Relaxed surfaces of FeOsNb2Sb2 (P-4m2)

Miller indices refer to the conventional cell with roughly a = 4.3 Å, c = 6.1 Å. A slab's termination, or an adsorbate's site, needn't be the most stable one. Unless it was free, the lattice is the bulk crystal's, which may come from another functional.

A (101) slab (4 Fe, 8 Nb, 4 Os and 8 Sb atoms), relaxed in r2SCAN with the first 12 atoms held:
24
Lattice="4.2804 0 0 0 7.4594 0 0 0 27.122" pbc="T T F"
Sb 0 4.961 10.896
Sb 2.14 1.361 10.986
Fe 0 2.547 11.817
Os 2.14 6.277 11.817
Nb 0 0.107 12.721
Nb 2.14 3.759 12.666
Sb 0 2.505 14.401
Sb 2.14 6.364 14.492
Fe 0 0.091 15.323
Os 2.14 3.821 15.323
Nb 2.14 1.303 16.172
Nb 0 5.11 16.226
Sb 2.14 3.836 7.538
Sb 0 7.415 7.528
Os 2.14 1.3 8.329
Fe 0 4.999 8.366
Nb 0 2.574 9.187
Nb 2.14 6.219 9.154
Sb 0 0.053 17.953
Sb 2.14 3.898 18.009
Fe 0 5.09 18.777
Os 2.14 1.367 18.857
Nb 0 2.684 19.605
Nb 2.14 6.277 19.578

A (112) slab (5 Fe, 10 Nb, 5 Os and 10 Sb atoms), relaxed in r2SCAN:
30
Lattice="6.0534 0 0 0 8.6003 0 0 0 23.4911" pbc="T T F"
Sb 4.627 8.548 7.207
Sb 4.647 4.396 7.318
Nb 1.561 8.553 7.534
Os 3.008 2.173 7.58
Nb 1.494 4.386 7.618
Fe 2.991 6.479 7.651
Nb 4.474 6.463 9.499
Os 0.008 0.051 9.572
Nb 4.492 2.227 9.553
Fe 0.049 4.33 9.563
Sb 1.455 6.441 9.617
Sb 1.475 2.242 9.676
Fe 2.994 2.209 11.746
Nb 1.515 4.317 11.721
Sb 4.543 4.296 11.684
Os 3.025 6.509 11.746
Nb 1.515 0.101 11.77
Sb 4.543 0.123 11.808
Sb 1.475 2.177 13.815
Fe 0.049 0.089 13.929
Nb 4.492 2.192 13.938
Os 0.008 4.368 13.919
Sb 1.455 6.578 13.874
Nb 4.474 6.556 13.992
Fe 2.991 6.539 15.84
Nb 1.494 0.032 15.873
Os 3.008 2.246 15.911
Nb 1.561 4.465 15.958
Sb 4.647 0.022 16.173
Sb 4.627 4.47 16.284

A (100) slab (4 Fe, 8 Nb, 4 Os and 8 Sb atoms), relaxed in r2SCAN with the first 12 atoms held:
24
Lattice="4.2804 0 0 0 6.1091 0 0 0 29.7614" pbc="T T F"
Sb 0 1.448 11.67
Os 2.14 3.055 11.67
Nb 0 4.629 11.67
Fe 0 0 13.811
Nb 2.14 1.48 13.811
Sb 2.14 4.661 13.811
Sb 0 1.448 15.951
Os 2.14 3.055 15.951
Nb 0 4.629 15.951
Fe 0 0 18.091
Nb 2.14 1.48 18.091
Sb 2.14 4.661 18.091
Sb 0 1.373 7.202
Os 2.14 3.108 7.527
Nb 0 4.641 7.547
Nb 2.14 1.546 9.45
Fe 0 6.082 9.508
Sb 2.14 4.708 9.579
Sb 0 1.485 20.165
Os 2.14 3.026 20.264
Nb 0 4.664 20.3
Fe 0 0.017 22.164
Nb 2.14 1.426 22.278
Sb 2.14 4.549 22.545

A (001) slab (6 Fe, 12 Nb, 6 Os and 12 Sb atoms), relaxed in r2SCAN:
36
Lattice="6.0534 0 0 0 6.0534 0 0 0 33.1073" pbc="T T F"
Fe 0 0 7.796
Sb 4.395 1.658 8.699
Sb 1.658 4.395 8.699
Nb 1.38 1.38 8.971
Nb 4.673 4.673 8.971
Os 3.027 0 10.467
Os 0 3.027 10.467
Nb 4.531 1.522 11.991
Nb 1.522 4.531 11.991
Sb 1.515 1.515 12.074
Sb 4.539 4.539 12.074
Fe 0 0 13.505
Fe 3.027 3.027 13.489
Sb 4.539 1.515 14.938
Sb 1.515 4.539 14.938
Nb 1.511 1.511 14.987
Nb 4.543 4.543 14.987
Os 3.027 0 16.554
Os 0 3.027 16.554
Nb 4.537 1.516 18.121
Nb 1.516 4.537 18.121
Sb 1.512 1.512 18.169
Sb 4.542 4.542 18.169
Fe 0 0 19.618
Fe 3.027 3.027 19.603
Sb 4.541 1.512 21.034
Sb 1.512 4.541 21.034
Nb 1.505 1.505 21.116
Nb 4.549 4.549 21.116
Os 3.027 0 22.641
Os 0 3.027 22.641
Nb 4.407 1.646 24.137
Nb 1.646 4.407 24.137
Sb 1.368 1.368 24.408
Sb 4.685 4.685 24.408
Fe 3.027 3.027 25.311

A (201) slab (6 Fe, 12 Nb, 6 Os and 12 Sb atoms), relaxed in r2SCAN with the first 14 atoms held:
36
Lattice="4.2804 0 0 0 12.9463 0 0 0 26.9095" pbc="T T F"
Nb 2.14 5.747 11.44
Sb 0 12.19 11.43
Os 2.14 0.76 11.961
Nb 0 2.246 12.481
Sb 2.14 8.749 12.492
Fe 0 10.116 12.971
Sb 0 5.01 13.45
Nb 2.14 11.512 13.46
Os 2.14 6.525 13.981
Sb 2.14 1.568 14.512
Nb 0 8.012 14.501
Fe 0 2.935 14.991
Nb 2.14 4.332 15.48
Sb 0 10.775 15.469
Sb 0 0.764 7.455
Os 2.14 2.223 8.047
Sb 2.14 10.232 8.537
Nb 0 3.68 8.623
Fe 0 11.59 8.968
Sb 0 6.428 9.34
Nb 2.14 0.054 9.397
Os 2.14 7.97 9.962
Nb 0 9.407 10.42
Sb 2.14 2.985 10.53
Fe 0 4.308 10.946
Os 2.14 12.24 16.017
Sb 2.14 7.375 16.544
Nb 0 0.82 16.56
Fe 0 8.7 16.979
Sb 0 3.674 17.461
Nb 2.14 10.106 17.494
Os 2.14 5.15 18.026
Nb 0 6.633 18.408
Sb 2.14 12.909 18.687
Fe 0 1.594 18.798
Nb 2.14 2.812 19.297
